Relaxed structures: F-43m AlSb(110) on P21/m Zn3Mo2O9(001)

6 cells of AlSb(110) on 3 of Zn3Mo2O9(001), with [1-1-2] along [100]; the film is strained by +2.3% and −0.4% in the plane and −0.6% along its normal. The learned potential PET-MAD placed the film on the substrate, for up to three pairs of terminations. DFT then relaxed up to 6 Å on each side of the interface, with the rest of the substrate held and the rest of the film rigid, and the same atoms of each slab alone.

The interface (Al66Mo36O162Sb66Zn54), relaxed in r2SCAN+rVV10:
384
Lattice="0 7.7214 0 -21.2726 0 0 0 0 60.48" pbc="T T F"
O -15.953 0.203 7.858
O -8.863 0.203 7.858
O -1.772 0.203 7.858
O -21.019 2.396 8.21
O -17.981 2.394 8.203
O -13.928 2.396 8.21
O -10.89 2.394 8.203
O -6.838 2.396 8.21
O -3.799 2.394 8.203
O -17.481 5.528 8.209
O -14.429 5.529 8.212
O -10.39 5.528 8.209
O -7.338 5.529 8.212
O -3.299 5.528 8.209
O -0.247 5.529 8.212
Zn -15.957 2.044 8.389
Zn -8.866 2.044 8.389
Zn -1.775 2.044 8.389
O -19.501 7.71 8.438
O -12.41 7.71 8.438
O -5.319 7.71 8.438
Zn -19.501 5.798 8.55
Zn -12.411 5.798 8.55
Zn -5.32 5.798 8.55
Mo -15.955 6.35 8.652
Mo -8.864 6.35 8.652
Mo -1.773 6.35 8.652
Mo -19.499 1.704 8.845
Mo -12.409 1.704 8.845
Mo -5.318 1.704 8.845
O -15.963 2.271 10.281
O -8.872 2.271 10.281
O -1.781 2.271 10.281
O -19.494 5.024 10.308
O -12.403 5.024 10.308
O -5.313 5.024 10.308
O -15.957 6.626 10.393
O -8.866 6.626 10.393
O -1.776 6.626 10.393
O -19.496 1.819 10.604
O -12.405 1.819 10.604
O -5.315 1.819 10.604
Mo -15.954 2.496 12.01
Mo -8.863 2.496 12.01
Mo -1.772 2.496 12.01
Mo -19.498 5.426 12.02
Mo -12.407 5.426 12.02
Mo -5.317 5.426 12.02
O -15.947 4.222 12.309
O -8.856 4.222 12.309
O -1.766 4.222 12.309
Zn -15.955 6.159 12.288
Zn -8.864 6.159 12.288
Zn -1.773 6.159 12.288
O -20.928 6.393 12.433
O -18.068 6.393 12.435
O -13.838 6.393 12.433
O -10.977 6.393 12.435
O -6.747 6.393 12.433
O -3.886 6.393 12.435
Zn -19.5 1.985 12.553
Zn -12.409 1.985 12.553
Zn -5.318 1.985 12.553
O -17.395 1.727 12.706
O -14.512 1.722 12.697
O -10.304 1.727 12.706
O -7.421 1.722 12.697
O -3.213 1.727 12.706
O -0.33 1.722 12.697
O -19.5 3.917 12.92
O -12.409 3.917 12.92
O -5.318 3.917 12.92
Zn -17.727 0.067 14.099
Zn -14.182 0.067 14.099
Zn -10.636 0.067 14.099
Zn -7.091 0.067 14.099
Zn -3.545 0.067 14.099
Zn 0 0.067 14.099
O -19.5 0.83 14.145
O -12.409 0.83 14.145
O -5.318 0.83 14.145
O -15.955 7.024 14.052
O -8.864 7.024 14.052
O -1.773 7.024 14.052
O -15.955 3.938 15.277
O -8.864 3.938 15.277
O -1.773 3.938 15.277
Zn -15.955 5.861 15.62
Zn -8.864 5.861 15.62
Zn -1.773 5.861 15.62
O -20.932 6.18 15.58
O -18.068 6.18 15.58
O -13.841 6.18 15.58
O -10.977 6.18 15.58
O -6.75 6.18 15.58
O -3.886 6.18 15.58
O -17.387 1.468 15.745
O -14.522 1.468 15.745
O -10.296 1.468 15.745
O -7.431 1.468 15.745
O -3.205 1.468 15.745
O -0.34 1.468 15.745
Zn -19.5 1.767 15.855
Zn -12.409 1.767 15.855
Zn -5.318 1.767 15.855
O -19.5 3.695 16.029
O -12.409 3.695 16.029
O -5.318 3.695 16.029
Mo -15.955 2.427 16.186
Mo -8.864 2.427 16.186
Mo -1.773 2.427 16.186
Mo -19.5 5.428 16.322
Mo -12.409 5.428 16.322
Mo -5.318 5.428 16.322
O -15.955 5.999 17.556
O -8.864 5.999 17.556
O -1.773 5.999 17.556
O -19.5 1.165 17.712
O -12.409 1.165 17.712
O -5.318 1.165 17.712
O -15.955 2.796 17.904
O -8.864 2.796 17.904
O -1.773 2.796 17.904
O -19.5 5.683 18.06
O -12.409 5.683 18.06
O -5.318 5.683 18.06
Mo -15.955 6.253 19.294
Mo -8.864 6.253 19.294
Mo -1.773 6.253 19.294
Mo -19.5 1.534 19.43
Mo -12.409 1.534 19.43
Mo -5.318 1.534 19.43
O -15.955 0.266 19.587
O -8.864 0.266 19.587
O -1.773 0.266 19.587
Zn -15.955 2.194 19.761
Zn -8.864 2.194 19.761
Zn -1.773 2.194 19.761
O -20.932 2.492 19.871
O -18.067 2.492 19.871
O -13.842 2.492 19.871
O -10.976 2.492 19.871
O -6.751 2.492 19.871
O -3.886 2.492 19.871
O -17.387 5.502 20.036
O -14.523 5.502 20.036
O -10.296 5.502 20.036
O -7.432 5.502 20.036
O -3.205 5.502 20.036
O -0.341 5.502 20.036
Zn -19.5 5.821 19.996
Zn -12.409 5.821 19.996
Zn -5.318 5.821 19.996
O -19.5 0.023 20.339
O -12.409 0.023 20.339
O -5.318 0.023 20.339
O -15.955 3.13 21.471
O -8.864 3.13 21.471
O -1.773 3.13 21.471
Zn -17.727 3.894 21.517
Zn -14.182 3.894 21.517
Zn -10.636 3.894 21.517
Zn -7.091 3.894 21.517
Zn -3.545 3.894 21.517
Zn 0 3.894 21.517
O -19.5 4.658 21.563
O -12.409 4.658 21.563
O -5.318 4.658 21.563
O -15.955 0.044 22.695
O -8.864 0.044 22.695
O -1.773 0.044 22.695
Zn -15.955 1.967 23.038
Zn -8.864 1.967 23.038
Zn -1.773 1.967 23.038
O -20.932 2.286 22.999
O -18.068 2.286 22.999
O -13.841 2.286 22.999
O -10.977 2.286 22.999
O -6.75 2.286 22.999
O -3.886 2.286 22.999
O -17.387 5.296 23.164
O -14.522 5.296 23.164
O -10.296 5.296 23.164
O -7.431 5.296 23.164
O -3.205 5.296 23.164
O -0.34 5.296 23.164
Zn -19.5 5.594 23.273
Zn -12.409 5.594 23.273
Zn -5.318 5.594 23.273
O -19.5 7.522 23.447
O -12.409 7.522 23.447
O -5.318 7.522 23.447
Mo -15.955 6.254 23.604
Mo -8.864 6.254 23.604
Mo -1.773 6.254 23.604
Mo -19.5 1.534 23.741
Mo -12.409 1.534 23.741
Mo -5.318 1.534 23.741
O -8.805 2.007 25.01
O -1.581 2.184 24.951
O -19.631 4.927 25.12
O -12.602 4.946 25.109
O -16.016 1.92 25.152
O -5.35 5.084 25.182
O -8.852 6.527 25.344
O -15.757 6.624 25.279
O -1.904 6.672 25.294
O -19.494 1.85 25.461
O -12.423 1.753 25.475
O -5.316 1.837 25.473
Mo -8.869 2.212 26.75
Mo -1.519 2.55 26.656
Mo -19.588 5.591 26.744
Mo -12.416 5.268 26.82
O -18.006 6.411 26.839
Mo -16.044 2.24 26.876
O -1.486 4.288 26.86
Mo -5.367 5.482 26.888
O -20.992 6.683 26.901
O -8.839 3.943 27.047
O -16.299 4 26.987
Zn -15.945 5.936 27.059
O -11.116 6.45 27.053
Zn -8.86 5.88 27.244
Zn -1.782 6.188 27.201
Zn -5.115 2.127 27.342
O -6.83 6.417 27.336
O -3.928 6.414 27.328
O -10.358 1.424 27.371
Zn -12.455 1.917 27.433
O -2.998 1.915 27.353
Zn -19.484 2.38 27.367
O -7.45 1.454 27.504
O -0.107 1.775 27.49
O -14.401 2.189 27.536
O -11.911 3.783 27.589
O -13.919 5.902 27.58
O -17.709 1.814 27.724
O -15.87 0.118 27.764
O -5.371 3.985 27.819
O -19.703 4.216 27.836
Zn -17.726 7.692 28.415
Zn -21.168 0.074 28.687
Zn -10.759 7.621 28.69
Zn -3.393 0.287 28.831
O -1.72 7.255 28.816
Zn -6.654 0.16 28.872
O -5.012 1.14 28.934
Zn -14.373 7.545 28.935
O -9.311 6.405 29.05
O -12.57 0.68 29.119
O -19.445 6.886 29.068
Sb -2.355 4.09 30.405
Sb -12.956 4.114 30.55
Al -12.137 1.539 30.694
Sb -9.414 1.584 30.651
Sb -20.045 1.773 30.709
Al -8.839 6.673 30.729
Sb -16.356 6.675 30.791
Al -19.134 6.954 30.802
Sb -6.194 6.346 30.916
Al -4.905 4.039 31.043
Al -1.353 1.784 31.241
Al -15.401 4.275 31.314
Al -1.608 5.265 32.745
Sb -20.187 5.453 32.804
Al -5.225 0.106 32.901
Sb -2.539 0.089 32.878
Sb -13.042 0.18 32.866
Sb -6.104 2.637 32.92
Al -8.803 2.761 32.912
Al -12.339 5.275 32.884
Sb -9.682 5.296 32.871
Al -15.681 0.225 33.018
Sb -16.697 2.716 32.976
Al -19.358 2.92 32.98
Al -5.156 4.023 35.047
Sb -2.473 4.048 35.005
Al -8.747 6.598 35.023
Sb -9.577 1.446 35.092
Sb -20.249 1.502 35.062
Al -12.24 1.47 35.062
Al -1.652 1.469 35.05
Sb -13.142 4.019 35.092
Al -15.794 4.074 35.112
Sb -16.7 6.615 35.087
Sb -6.06 6.568 35.09
Al -19.378 6.667 35.053
Al -15.811 0.193 37.228
Sb -13.139 0.175 37.228
Al -5.175 0.193 37.228
Sb -2.503 0.175 37.228
Sb -16.684 2.749 37.228
Sb -6.048 2.749 37.228
Al -19.357 2.767 37.228
Al -8.72 2.767 37.228
Sb -20.23 5.323 37.228
Al -12.266 5.341 37.228
Sb -9.594 5.323 37.228
Al -1.629 5.341 37.228
Sb -20.23 1.462 39.396
Al -12.266 1.48 39.395
Sb -9.594 1.462 39.396
Al -1.629 1.48 39.395
Sb -13.139 4.036 39.396
Sb -2.503 4.036 39.396
Al -15.811 4.054 39.395
Al -5.175 4.054 39.395
Al -19.357 6.628 39.395
Sb -16.684 6.61 39.396
Al -8.72 6.628 39.395
Sb -6.048 6.61 39.396
Al -15.811 0.193 41.562
Sb -13.139 0.175 41.563
Al -5.175 0.193 41.562
Sb -2.503 0.175 41.563
Sb -16.684 2.749 41.563
Sb -6.048 2.749 41.563
Al -19.357 2.767 41.562
Al -8.72 2.767 41.562
Sb -20.23 5.323 41.563
Al -12.266 5.341 41.562
Sb -9.594 5.323 41.563
Al -1.629 5.341 41.562
Sb -20.23 1.462 43.73
Al -12.266 1.48 43.73
Sb -9.594 1.462 43.73
Al -1.629 1.48 43.73
Sb -13.139 4.036 43.73
Sb -2.503 4.036 43.73
Al -15.811 4.054 43.73
Al -5.175 4.054 43.73
Al -19.357 6.628 43.73
Sb -16.684 6.61 43.73
Al -8.72 6.628 43.73
Sb -6.048 6.61 43.73
Al -15.811 0.193 45.897
Sb -13.139 0.175 45.898
Al -5.175 0.193 45.897
Sb -2.503 0.175 45.898
Sb -16.684 2.749 45.898
Sb -6.048 2.749 45.898
Al -19.357 2.767 45.897
Al -8.72 2.767 45.897
Sb -20.23 5.323 45.898
Al -12.266 5.341 45.897
Sb -9.594 5.323 45.898
Al -1.629 5.341 45.897
Al -12.258 1.496 48.047
Al -1.622 1.496 48.047
Al -15.804 4.07 48.047
Al -5.167 4.07 48.047
Al -19.349 6.643 48.047
Al -8.713 6.643 48.047
Sb -20.215 1.484 48.083
Sb -9.578 1.484 48.083
Sb -13.124 4.058 48.083
Sb -2.487 4.058 48.083
Sb -16.669 6.631 48.083
Sb -6.033 6.631 48.083
Sb -13.152 0.155 50.198
Sb -2.515 0.155 50.198
Sb -16.697 2.729 50.198
Sb -6.061 2.729 50.198
Sb -20.242 5.303 50.198
Sb -9.606 5.303 50.198
Al -15.827 0.175 50.319
Al -5.19 0.175 50.319
Al -19.372 2.749 50.319
Al -8.736 2.749 50.319
Al -12.281 5.322 50.319
Al -1.645 5.322 50.319
Al -11.989 1.869 51.828
Al -1.353 1.869 51.828
Al -15.535 4.443 51.828
Al -4.898 4.443 51.828
Al -19.08 7.017 51.828
Al -8.444 7.017 51.828
Sb -20.12 1.602 52.62
Sb -9.483 1.602 52.62
Sb -13.029 4.176 52.62
Sb -2.392 4.176 52.62
Sb -16.574 6.75 52.62
Sb -5.938 6.75 52.62
